Relaxed surfaces of NaGaO2 (Pna21)

Miller indices refer to the conventional cell with roughly a = 5.5 Å, b = 7.2 Å, c = 5.3 Å. A slab's termination, or an adsorbate's site, needn't be the most stable one. Unless it was free, the lattice is the bulk crystal's, which may come from another functional.

A (010) slab (8 Ga, 8 Na and 16 O atoms), relaxed in r2SCAN+rVV10:
32
Lattice="5.2456 0 0 0 5.4723 0 0 0 27.9758" pbc="T T F"
O 2.257 3.274 7.432
Na 5.224 3.049 7.473
O 4.508 5.291 7.946
Ga 2.772 4.823 8.002
O 1.888 0.25 9.292
Ga 0.055 0.396 9.496
Na 2.604 2.318 9.452
O 4.899 2.185 9.718
O 4.867 4.914 11.019
Ga 0.061 3.126 11.249
Na 2.59 5.141 11.364
O 1.886 2.981 11.524
O 4.51 2.558 12.809
Na 5.217 0.394 13.082
Ga 2.685 2.428 13.08
O 2.257 0.652 13.379
O 2.257 3.389 14.597
Na 5.217 3.13 14.894
Ga 2.685 5.165 14.896
O 4.51 5.294 15.167
O 1.886 0.245 16.452
Na 2.59 2.405 16.612
Ga 0.061 0.39 16.727
O 4.867 2.178 16.957
O 4.899 4.921 18.258
Ga 0.055 3.132 18.48
Na 2.604 5.055 18.523
O 1.888 2.986 18.683
Ga 2.772 2.087 19.973
O 4.508 2.555 20.03
Na 5.224 0.313 20.503
O 2.257 0.537 20.544

A (110) slab (24 Ga, 24 Na and 48 O atoms), relaxed in r2SCAN+rVV10 with the first 34 atoms held:
96
Lattice="9.0496 0 0 0 10.4912 0 0 0 27.8952" pbc="T T F"
Na 2.818 0.022 11.768
Na 2.818 5.268 11.768
O 2.739 2.98 12.142
O 2.739 8.226 12.142
Ga 0.95 2.556 12.304
Ga 0.95 7.802 12.304
O 0.822 0.73 12.571
O 0.822 5.976 12.571
O 5.608 3.353 12.915
Ga 5.899 5.179 12.863
O 5.608 8.599 12.915
Ga 5.899 10.425 12.863
O 4.32 0.73 13.351
Ga 4.028 2.556 13.403
O 4.32 5.976 13.351
Ga 4.028 7.802 13.403
O 0.056 3.353 13.695
O 0.056 8.599 13.695
Ga 8.977 5.179 13.962
Ga 8.977 10.425 13.962
O 7.188 0.358 14.124
O 7.188 5.603 14.124
Na 7.109 2.645 14.498
Na 7.109 7.891 14.498
Na 3.01 0.022 15.059
O 3.391 2.98 15.083
Na 3.01 5.268 15.059
O 3.391 8.226 15.083
O 0.796 0.358 15.542
O 0.796 5.603 15.542
Na 1.177 2.645 15.566
Na 1.177 7.891 15.566
Na 6.128 0.022 16.127
Na 6.128 5.268 16.127
Na 8.502 0.046 7.284
O 8.513 2.631 7.671
O 8.483 8.323 7.82
O 6.475 0.638 8.145
O 6.517 5.883 8.157
Ga 6.894 2.374 8.321
Ga 6.946 7.58 8.321
O 2.405 8.451 8.54
O 2.377 3.219 8.551
Ga 2.466 4.973 8.796
Ga 2.538 10.192 8.814
O 1.016 0.608 8.907
Ga 0.76 2.467 8.961
O 0.988 5.914 8.971
Ga 0.763 7.74 8.978
O 5.864 3.279 9.435
O 5.857 8.497 9.415
Ga 5.71 5.117 9.593
Ga 5.718 10.321 9.604
O 3.897 5.504 9.731
O 3.923 0.293 9.759
Na 3.874 2.556 10.188
Na 3.882 7.749 10.193
O 0.113 2.906 10.636
Na 8.739 5.218 10.711
O 0.121 8.185 10.657
Na 8.763 10.464 10.748
O 6.552 0.355 11.147
O 6.533 5.613 11.153
Na 7.016 2.595 11.423
Na 7.019 7.851 11.419
O 6.046 8.169 16.427
O 6.065 2.974 16.462
Ga 4.279 2.577 16.706
Ga 4.264 7.771 16.7
O 4.102 0.757 16.827
O 4.063 5.944 16.902
O 8.943 3.316 17.207
Ga 0.147 5.137 17.189
O 8.887 8.613 17.238
Ga 0.175 10.442 17.287
O 7.633 0.775 17.729
O 7.632 5.943 17.656
Ga 7.322 2.622 17.837
Ga 7.31 7.792 17.786
O 3.318 8.608 17.998
O 3.43 3.39 18.122
Ga 3.354 10.452 18.348
O 1.529 0.357 18.444
Ga 3.202 5.242 18.429
O 1.338 5.513 18.542
Na 1.444 2.544 18.728
Na 1.372 7.866 18.807
Na 5.99 5.582 19.273
O 6.909 3.359 19.433
O 6.705 8 19.453
Na 6.563 10.281 19.524
O 4.385 0.28 19.784
Na 8.525 4.901 19.84
Na 4.817 2.533 19.877
O 3.928 5.907 19.916
Na 4.513 8.142 19.985

A (011) slab (12 Ga, 12 Na and 24 O atoms), relaxed in r2SCAN+rVV10 with the first 16 atoms held:
48
Lattice="5.4723 0 0 0 8.9143 0 0 0 26.831" pbc="T T F"
Na 2.384 2.098 11.651
Na 0.352 6.555 11.651
O 2.952 4.193 12.3
O 5.256 8.65 12.3
Na 5.12 3.583 12.732
Na 3.088 8.04 12.732
O 2.135 0.985 13.671
O 0.602 5.442 13.671
Ga 0.351 0.522 13.859
Ga 2.385 4.979 13.859
O 4.871 2.003 14.412
O 3.338 6.46 14.412
Ga 3.087 1.967 14.91
Ga 5.121 6.424 14.91
O 2.52 3.692 15.18
O 0.216 8.149 15.18
Na 4.786 0.625 7.834
Na 3.423 5.082 7.834
O 4.756 2.982 8.047
O 3.453 7.44 8.047
Na 2.664 2.276 8.721
Na 0.072 6.734 8.721
O 1.892 4.297 9.354
O 0.844 8.755 9.354
Ga 0.124 3.626 9.517
Ga 2.612 8.083 9.517
O 3.512 0.698 10.101
O 4.697 5.155 10.101
Ga 5.267 0.644 10.696
Ga 2.941 5.101 10.696
O 0.306 2.394 10.904
O 2.431 6.852 10.904
Na 0.346 3.509 15.807
Na 2.39 7.966 15.807
O 2.962 1.099 16.538
O 5.246 5.557 16.538
Na 5.233 0.572 17.023
Na 2.976 5.029 17.023
O 0.678 2.472 17.802
O 2.058 6.93 17.802
Ga 2.418 1.943 18.136
Ga 0.318 6.4 18.136
O 3.423 3.41 18.474
O 4.785 7.868 18.474
Ga 5.155 3.607 18.771
Ga 3.053 8.064 18.771
O 2.44 0.657 19.413
O 0.296 5.114 19.413
